Relaxed surfaces of Ti2S3 (C2/m)

Miller indices refer to the conventional cell with roughly a = 6.0 Å, b = 10.3 Å, c = 6.0 Å, beta = 109.2°. A slab's termination, or an adsorbate's site, needn't be the most stable one. Unless it was free, the lattice is the bulk crystal's, which may come from another functional.

A (10-1) slab with C added as an adsorbate (1 C, 18 S and 12 Ti atoms), relaxed in RPBE with the first 20 atoms held:
31
Lattice="7.0445 0 0 0 10.3952 0 0 0 19.685" pbc="T T F"
S 0.043 3.551 5.717
S 0.043 6.844 5.717
S 3.467 3.483 6.007
S 3.467 6.912 6.007
S 0.068 0 6.141
S 3.267 0 6.111
Ti 5.238 5.198 6.263
Ti 1.688 1.819 6.426
Ti 1.718 5.198 6.365
Ti 1.688 8.576 6.426
S 5.207 1.758 8.422
S 5.207 8.637 8.422
Ti 3.423 0 8.593
Ti 6.945 0 8.593
Ti 3.423 3.451 8.593
S 1.612 5.198 8.634
S 5.234 5.198 8.551
Ti 3.423 6.944 8.593
S 1.64 1.758 8.763
S 1.64 8.637 8.763
C 6.723 0.002 10.559
Ti 5.351 1.624 10.786
Ti 5.185 5.201 10.821
Ti 5.351 8.779 10.786
Ti 1.682 5.201 10.897
S 3.555 0.004 11.049
S 3.454 3.489 11.19
S 3.453 6.912 11.19
S 6.846 3.558 11.456
S 6.845 6.845 11.454
S 6.563 0.004 12.269

A (10-1) slab with C added as an adsorbate (1 C, 18 S and 12 Ti atoms), relaxed in RPBE with the first 20 atoms held:
31
Lattice="7.0445 0 0 0 10.3952 0 0 0 19.685" pbc="T T F"
S 0.043 3.551 5.717
S 0.043 6.844 5.717
S 3.467 3.483 6.007
S 3.467 6.912 6.007
S 0.068 0 6.141
S 3.267 0 6.111
Ti 5.238 5.198 6.263
Ti 1.688 1.819 6.426
Ti 1.718 5.198 6.365
Ti 1.688 8.576 6.426
S 5.207 1.758 8.422
S 5.207 8.637 8.422
Ti 3.423 0 8.593
Ti 6.945 0 8.593
Ti 3.423 3.451 8.593
S 1.612 5.198 8.634
S 5.234 5.198 8.551
Ti 3.423 6.944 8.593
S 1.64 1.758 8.763
S 1.64 8.637 8.763
Ti 5.164 1.757 10.742
C 6.612 6.857 10.683
Ti 5.301 8.542 10.805
Ti 5.133 5.329 10.901
Ti 1.116 5.661 10.945
S 3.584 0.011 11.046
S 3.514 3.477 11.139
S 6.843 10.391 11.08
S 3.32 6.968 11.162
S 6.881 3.701 11.423
S 6.401 6.839 12.501

A (10-1) slab with O added as an adsorbate (1 O, 18 S and 12 Ti atoms), relaxed in RPBE with the first 20 atoms held:
31
Lattice="7.0445 0 0 0 10.3952 0 0 0 19.685" pbc="T T F"
S 0.043 3.551 5.717
S 0.043 6.844 5.717
S 3.467 3.483 6.007
S 3.467 6.912 6.007
S 0.068 0 6.141
S 3.267 0 6.111
Ti 5.238 5.198 6.263
Ti 1.688 1.819 6.426
Ti 1.718 5.198 6.365
Ti 1.688 8.576 6.426
S 5.207 1.758 8.422
S 5.207 8.637 8.422
Ti 3.423 0 8.593
Ti 6.945 0 8.593
Ti 3.423 3.451 8.593
S 1.612 5.198 8.634
S 5.234 5.198 8.551
Ti 3.423 6.944 8.593
S 1.64 1.758 8.763
S 1.64 8.637 8.763
Ti 5.133 1.729 10.77
Ti 5.022 5.198 10.834
Ti 5.134 8.667 10.771
S 3.501 0 11.084
S 6.794 0 11.067
S 3.301 3.486 11.1
S 3.302 6.909 11.1
S 6.597 3.504 11.591
S 6.598 6.891 11.589
Ti 1.429 5.197 11.827
O 1.681 5.198 13.42

A (10-1) slab (18 S and 12 Ti atoms), relaxed in RPBE with the first 20 atoms held:
30
Lattice="7.0445 0 0 0 10.3952 0 0 0 19.685" pbc="T T F"
S 0.043 3.551 5.717
S 0.043 6.844 5.717
S 3.467 3.483 6.007
S 3.467 6.912 6.007
S 0.068 0 6.141
S 3.267 0 6.111
Ti 5.238 5.198 6.263
Ti 1.688 1.819 6.426
Ti 1.718 5.198 6.365
Ti 1.688 8.576 6.426
S 5.207 1.758 8.422
S 5.207 8.637 8.422
Ti 3.423 0 8.593
Ti 6.945 0 8.593
Ti 3.423 3.451 8.593
S 1.612 5.198 8.634
S 5.234 5.198 8.551
Ti 3.423 6.944 8.593
S 1.64 1.758 8.763
S 1.64 8.637 8.763
Ti 5.159 1.813 10.758
Ti 5.127 5.198 10.821
Ti 5.161 8.584 10.759
Ti 1.61 5.197 10.923
S 6.782 0 11.045
S 3.575 0 11.073
S 3.379 3.482 11.178
S 3.38 6.913 11.178
S 6.8 3.551 11.471
S 6.802 6.844 11.469

A (10-1) slab with H added as an adsorbate (1 H, 24 S and 16 Ti atoms), relaxed in RPBE with the first 20 atoms held:
41
Lattice="7.0445 0 0 0 10.3952 0 0 0 22.1533" pbc="T T F"
S 0.063 3.558 5.756
S 0.063 6.837 5.756
S 3.49 3.486 6.029
S 3.49 6.909 6.029
S 0.077 0 6.101
S 3.317 0 6.091
Ti 1.717 1.807 6.399
Ti 1.725 5.198 6.393
Ti 5.236 5.198 6.356
Ti 1.717 8.588 6.399
Ti 6.815 0 8.517
S 5.234 1.779 8.522
S 5.234 8.616 8.522
Ti 3.551 0 8.627
Ti 3.484 3.409 8.601
Ti 3.484 6.986 8.601
S 1.662 1.726 8.698
S 1.706 5.198 8.67
S 5.218 5.198 8.661
S 1.662 8.669 8.698
S 3.332 0 10.983
S 6.849 0 10.986
Ti 5.069 1.785 11.042
S 6.885 3.462 10.985
Ti 5.002 5.198 10.962
S 6.885 6.933 10.985
Ti 5.069 8.61 11.042
S 3.321 3.429 11.141
S 3.321 6.966 11.141
Ti 1.72 5.198 11.158
Ti 3.371 0 13.281
Ti 6.757 0 13.261
Ti 6.865 3.179 13.288
Ti 6.865 7.217 13.288
S 5.027 1.715 13.609
S 1.319 5.198 13.571
S 5.027 8.68 13.609
S 5.372 5.198 13.736
S 1.466 1.598 13.925
S 1.466 8.797 13.925
H 4.02 5.198 13.952

A (10-1) slab with H added as an adsorbate (1 H, 24 S and 16 Ti atoms), relaxed in RPBE with the first 20 atoms held:
41
Lattice="7.0445 0 0 0 10.3952 0 0 0 22.1533" pbc="T T F"
S 0.063 3.558 5.756
S 0.063 6.837 5.756
S 3.49 3.486 6.029
S 3.49 6.909 6.029
S 0.077 0 6.101
S 3.317 0 6.091
Ti 1.717 1.807 6.399
Ti 1.725 5.198 6.393
Ti 5.236 5.198 6.356
Ti 1.717 8.588 6.399
Ti 6.815 0 8.517
S 5.234 1.779 8.522
S 5.234 8.616 8.522
Ti 3.551 0 8.627
Ti 3.484 3.409 8.601
Ti 3.484 6.986 8.601
S 1.662 1.726 8.698
S 1.706 5.198 8.67
S 5.218 5.198 8.661
S 1.662 8.669 8.698
S 6.862 0.008 10.986
S 6.873 3.497 10.965
Ti 4.964 5.193 10.998
S 6.887 6.909 10.958
S 3.356 10.392 10.998
Ti 5.078 1.804 11.053
S 3.307 3.394 11.141
Ti 1.756 5.18 11.124
S 3.307 6.983 11.112
Ti 5.084 8.609 11.065
Ti 6.727 3.563 13.25
Ti 6.712 10.252 13.247
Ti 6.849 7.017 13.259
Ti 3.492 10.288 13.293
S 1.425 5.196 13.574
S 5.144 5.232 13.564
S 5.039 8.551 13.613
S 5.107 1.682 13.655
S 1.458 1.645 13.942
S 1.431 8.784 13.962
H 1.312 1.454 15.274

A (10-1) slab with S added as an adsorbate (25 S and 16 Ti atoms), relaxed in RPBE with the first 20 atoms held:
41
Lattice="7.0445 0 0 0 10.3952 0 0 0 22.1533" pbc="T T F"
S 0.063 3.558 5.756
S 0.063 6.837 5.756
S 3.49 3.486 6.029
S 3.49 6.909 6.029
S 0.077 0 6.101
S 3.317 0 6.091
Ti 1.717 1.807 6.399
Ti 1.725 5.198 6.393
Ti 5.236 5.198 6.356
Ti 1.717 8.588 6.399
Ti 6.815 0 8.517
S 5.234 1.779 8.522
S 5.234 8.616 8.522
Ti 3.551 0 8.627
Ti 3.484 3.409 8.601
Ti 3.484 6.986 8.601
S 1.662 1.726 8.698
S 1.706 5.198 8.67
S 5.218 5.198 8.661
S 1.662 8.669 8.698
S 3.405 0 11.037
S 6.864 0 10.997
Ti 5.06 1.787 10.987
S 6.89 3.482 10.995
Ti 4.988 5.198 11.013
S 6.89 6.913 10.995
Ti 5.06 8.608 10.987
S 3.314 3.409 11.128
Ti 1.749 5.198 11.132
S 3.314 6.986 11.128
Ti 6.752 -0.001 13.287
Ti 6.802 3.46 13.293
Ti 6.802 6.934 13.293
S 5.016 1.708 13.549
S 5.015 8.686 13.549
S 1.425 5.197 13.586
S 5.159 5.197 13.575
S 1.294 1.688 13.985
S 1.293 8.706 13.985
Ti 3.132 -0.001 14.225
S 3.459 -0.001 16.284

A (10-1) slab (24 S and 16 Ti atoms), relaxed in RPBE with the first 20 atoms held:
40
Lattice="7.0445 0 0 0 10.3952 0 0 0 22.1533" pbc="T T F"
S 0.063 3.558 5.756
S 0.063 6.837 5.756
S 3.49 3.486 6.029
S 3.49 6.909 6.029
S 0.077 0 6.101
S 3.317 0 6.091
Ti 1.717 1.807 6.399
Ti 1.725 5.198 6.393
Ti 5.236 5.198 6.356
Ti 1.717 8.588 6.399
Ti 6.815 0 8.517
S 5.234 1.779 8.522
S 5.234 8.616 8.522
Ti 3.551 0 8.627
Ti 3.484 3.409 8.601
Ti 3.484 6.986 8.601
S 1.662 1.726 8.698
S 1.706 5.198 8.67
S 5.218 5.198 8.661
S 1.662 8.669 8.698
S 3.342 0 10.992
S 6.85 0 10.984
S 6.896 3.472 10.953
Ti 5.008 5.198 11.026
S 6.896 6.923 10.953
Ti 5.074 1.791 11.051
S 3.321 3.42 11.129
Ti 1.736 5.198 11.142
S 3.321 6.975 11.129
Ti 5.074 8.604 11.051
Ti 3.322 -0.001 13.297
Ti 6.826 -0.001 13.26
Ti 6.84 3.392 13.254
Ti 6.839 7.002 13.254
S 5.063 1.711 13.624
S 1.436 5.197 13.555
S 5.237 5.197 13.562
S 5.063 8.683 13.623
S 1.446 1.637 13.897
S 1.446 8.757 13.897
